Relaxed point defects in Ga2S3 (Cc)

Each is one defect in a periodic cell, named by the atoms that it adds and removes. Nearby atoms may have rearranged, and its site needn't be the most stable one. Unless it was free, the lattice is the bulk crystal's, which may come from another functional.

P in place of one S atom (Ga20PS29, charge -1), relaxed in r2SCAN:
50
Lattice="-7.5914 0 -6.0777 5.6302 -9.6921 0.0226 -9.2991 -3.2307 6.0098" pbc="T T T"
S -1.895 -9.163 -3.782
S -7.485 -5.898 -3.84
S -9.349 -2.687 -3.769
S -5.631 -9.136 -3.689
S -3.713 -5.893 -3.742
S -5.644 -2.662 -3.71
Ga -5.683 -6.899 -3.06
Ga -5.604 -0.36 -3.09
Ga -1.886 -7.117 -3
Ga -7.502 -3.855 -3.007
S -14.893 -3.824 -0.933
S -11.193 -10.257 -0.759
S -3.698 -10.266 -0.798
S -9.338 -7.03 -0.821
S -11.185 -3.768 -0.758
S -3.689 -3.804 -0.827
S -7.496 -10.26 -0.723
S 0.06 -10.256 -0.703
S -13.115 -7.031 -0.699
S -5.56 -7.021 -0.734
S -1.857 -7.025 -0.672
S 1.919 -7.025 -0.73
S -7.466 -3.8 -0.688
S 0.064 -3.79 -0.703
S -1.843 -0.567 -0.653
Ga -13.155 -9.266 -0.052
Ga -1.892 -9.268 -0.021
Ga -9.34 -9.075 0.004
Ga -7.535 -6.034 -0.038
Ga -14.998 -5.808 -0.002
Ga -3.725 -5.829 0.038
Ga -1.903 -2.789 -0.014
Ga -9.351 -2.607 0.032
Ga 1.906 -9.09 0.063
Ga -13.171 -2.818 0.069
S -5.49 -2.649 2.148
S -5.503 -9.117 2.194
S -11.144 -5.877 2.174
P -7.378 -12.151 2.35
S -9.306 -9.132 2.328
S -1.762 -9.132 2.303
S -7.387 -5.924 2.28
S -9.264 -2.694 2.338
S -3.68 -5.89 2.354
Ga -3.723 -10.157 2.988
Ga -9.38 -6.89 2.985
Ga -11.285 -3.812 2.995
Ga -3.734 -3.648 3.026
Ga 0.067 -10.327 3.067
Ga -5.551 -7.098 3.068

P in place of one S atom (Ga20PS29, atomic moments summing to 0.5 μB), relaxed in r2SCAN:
50
Lattice="-7.5914 0 -6.0777 5.6302 -9.6921 0.0226 -9.2991 -3.2307 6.0098" pbc="T T T"
P -1.993 -9.253 -3.897
S -7.506 -5.929 -3.856
S -9.35 -2.698 -3.774
S -5.638 -9.141 -3.709
S -3.738 -5.861 -3.739
S -5.597 -2.75 -3.688
Ga -5.692 -6.895 -3.061
Ga -5.714 -0.472 -3.058
Ga -1.914 -7.14 -3.019
Ga -7.509 -3.895 -3.012
S -3.637 -10.253 -0.874
S -9.33 -7.026 -0.833
S 1.938 -7.027 -0.793
S -11.203 -3.781 -0.756
S -3.719 -3.799 -0.799
S 0.077 -10.263 -0.695
S -11.205 -10.236 -0.748
S -7.475 -10.247 -0.688
S -13.115 -7.003 -0.72
S -5.576 -7.022 -0.736
S -1.851 -7.018 -0.681
S -7.483 -3.795 -0.692
S 0.061 -3.795 -0.703
S -15.04 -3.748 -0.728
S -1.855 -0.576 -0.687
Ga -13.178 -9.24 -0.037
Ga -1.871 -9.243 0.002
Ga -9.354 -9.056 0.014
Ga 1.906 -9.065 0.046
Ga -7.538 -6.026 -0.026
Ga -14.993 -5.84 0.013
Ga -3.73 -5.844 0.029
Ga -13.162 -2.787 -0.048
Ga -1.913 -2.809 -0.018
Ga -9.354 -2.589 -0.008
S -5.508 -9.128 2.177
S -11.142 -5.906 2.158
S -5.547 -2.69 2.233
S -7.394 -12.377 2.291
S -9.31 -9.15 2.321
S -1.758 -9.134 2.318
S -7.397 -5.905 2.297
S -3.675 -5.917 2.349
S -9.308 -2.673 2.31
Ga -3.731 -10.135 3.002
Ga -5.563 -7.101 3.043
Ga -9.366 -6.916 2.986
Ga -11.197 -3.878 3.011
Ga -3.734 -3.682 2.998
Ga 0.075 -10.335 3.073

P in place of one S atom (Ga20PS29, charge +1), loosely relaxed in r2SCAN:
50
Lattice="-7.5914 0 -6.0777 5.6302 -9.6921 0.0226 -9.2991 -3.2307 6.0098" pbc="T T T"
S -7.502 -5.949 -3.872
S -5.582 -9.125 -3.788
S -3.72 -5.889 -3.78
S -9.267 -2.628 -3.808
S -2.074 -9.216 -3.661
S -5.623 -2.759 -3.517
Ga -5.674 -6.884 -3.075
Ga -1.902 -7.119 -3.018
Ga -7.517 -3.934 -2.986
Ga -5.844 -0.463 -2.882
Ga -12.909 -2.599 -1.115
S 1.932 -7.004 -0.888
S -11.04 -3.853 -0.853
S -3.756 -10.256 -0.782
S -7.395 -10.039 -0.801
S -9.318 -7 -0.81
S -5.539 -7.01 -0.757
S -1.924 -0.519 -0.835
S -11.169 -10.294 -0.75
S -13.043 -7.025 -0.71
S -1.827 -6.957 -0.691
S -7.429 -3.797 -0.664
S 0.173 -3.603 -0.716
S -0.016 -10.247 -0.57
S -3.77 -3.688 -0.58
Ga -13.153 -9.297 -0.085
Ga -1.851 -2.705 -0.076
Ga -1.989 -9.182 -0.024
Ga -9.372 -9.042 0.015
Ga 1.881 -9.031 -0.029
Ga -7.502 -6.028 -0.025
Ga -3.709 -5.819 -0.001
Ga -9.292 -2.594 0.03
Ga -14.832 -5.916 0.212
S -14.408 -3.586 0.221
P -7.735 -12.472 1.988
S -5.556 -9.164 2.199
S -11.2 -6.054 2.2
S -9.285 -9.175 2.327
S -1.867 -9.106 2.295
S -3.642 -5.997 2.317
S -7.357 -5.886 2.304
S -9.389 -2.756 2.33
S -5.569 -2.715 2.663
Ga -11.432 -3.934 2.801
Ga -3.514 -3.785 2.872
Ga -3.79 -10.217 3
Ga 0.068 -10.075 2.974
Ga -5.565 -7.137 3.046
Ga -9.325 -6.904 2.953

P in place of one S atom (Ga20PS29, charge +3), loosely relaxed in r2SCAN:
50
Lattice="-7.5914 0 -6.0777 5.6302 -9.6921 0.0226 -9.2991 -3.2307 6.0098" pbc="T T T"
S -7.389 -6.104 -4.05
S -1.316 -8.894 -3.989
S -3.729 -5.901 -3.761
S -9.364 -2.883 -3.821
S -5.483 -9.205 -3.7
S -5.819 -2.702 -3.615
Ga -7.555 -4.133 -3.097
Ga -5.643 -6.971 -3.038
Ga -1.848 -7.032 -2.947
Ga -6.764 -0.843 -2.59
S -3.179 -10.403 -1.188
Ga -13.295 -2.843 -1.099
S 1.989 -7.16 -0.918
S -9.41 -7.044 -0.845
S -7.466 -3.956 -0.786
S -15.218 -3.821 -0.769
S -11.209 -3.849 -0.757
S -0.024 -3.826 -0.779
S -11.163 -10.336 -0.731
S -7.494 -10.25 -0.681
S -5.578 -7.153 -0.734
S -13.228 -7.053 -0.695
S -3.878 -3.766 -0.715
S -1.867 -6.954 -0.649
S 0.082 -10.323 -0.534
S -1.689 -0.564 -0.492
Ga -7.564 -6.145 -0.073
Ga -1.968 -2.854 -0.088
Ga -9.275 -2.696 -0.116
Ga -13.063 -9.261 -0.041
Ga -3.818 -5.848 0.012
Ga 2 -9.258 0.08
Ga -1.764 -9.131 0.101
Ga -9.371 -9.05 0.054
Ga -15.143 -5.855 0.054
S -7.458 -5.889 2.236
S -9.019 -2.656 2.21
S -5.502 -9.42 2.284
S -9.418 -8.874 2.347
S -3.801 -6.124 2.333
S -11.331 -5.437 2.275
S -1.715 -8.965 2.381
S -5.575 -2.72 2.588
Ga -9.575 -6.626 2.936
P -6.826 -11.008 3.04
Ga -3.481 -10.226 3.048
Ga -3.642 -3.885 3.001
Ga 0.165 -10.168 3.081
Ga -5.771 -7.13 3.094
Ga -11.025 -3.411 3.2

P in place of one S atom (Ga20PS29, charge +2, atomic moments summing to 0.7 μB), loosely relaxed in r2SCAN:
50
Lattice="-7.5914 0 -6.0777 5.6302 -9.6921 0.0226 -9.2991 -3.2307 6.0098" pbc="T T T"
S -7.522 -5.992 -3.876
S -5.567 -9.123 -3.8
S -3.711 -5.907 -3.78
S -9.29 -2.648 -3.822
S -2.123 -9.299 -3.473
S -5.621 -2.813 -3.541
Ga -5.673 -6.89 -3.079
Ga -1.891 -7.117 -3.002
Ga -7.538 -3.958 -3.026
Ga -5.806 -0.547 -2.843
Ga -12.97 -2.599 -1.129
S 1.944 -6.975 -0.897
S -11.073 -3.819 -0.864
S -1.913 -0.512 -0.861
S -7.394 -10.038 -0.806
S -9.342 -6.984 -0.816
S -5.554 -6.982 -0.762
S -11.164 -10.303 -0.74
S -3.751 -10.153 -0.733
S -13.042 -7.018 -0.744
S -1.808 -6.91 -0.688
S -7.443 -3.764 -0.705
S 0.152 -3.618 -0.726
S -3.789 -3.667 -0.614
S 0.003 -10.253 -0.533
Ga -13.133 -9.274 -0.083
Ga -1.868 -2.702 -0.093
Ga -1.916 -9.113 0.014
Ga -9.366 -9.036 -0.002
Ga 1.907 -9.018 -0.041
Ga -7.523 -5.998 -0.041
Ga -3.721 -5.79 -0.02
Ga -9.306 -2.586 -0.01
Ga -14.848 -5.927 0.183
S -14.455 -3.584 0.234
P -7.768 -12.48 1.994
S -5.542 -9.21 2.188
S -11.203 -6.067 2.167
S -9.273 -9.211 2.311
S -1.859 -9.087 2.324
S -3.644 -6 2.296
S -7.373 -5.909 2.286
S -9.399 -2.761 2.284
S -5.603 -2.714 2.648
Ga -11.445 -3.95 2.782
Ga -9.341 -6.932 2.949
Ga -3.55 -3.787 2.865
Ga -3.755 -10.25 3.014
Ga 0.085 -10.078 2.965
Ga -5.565 -7.135 3.009
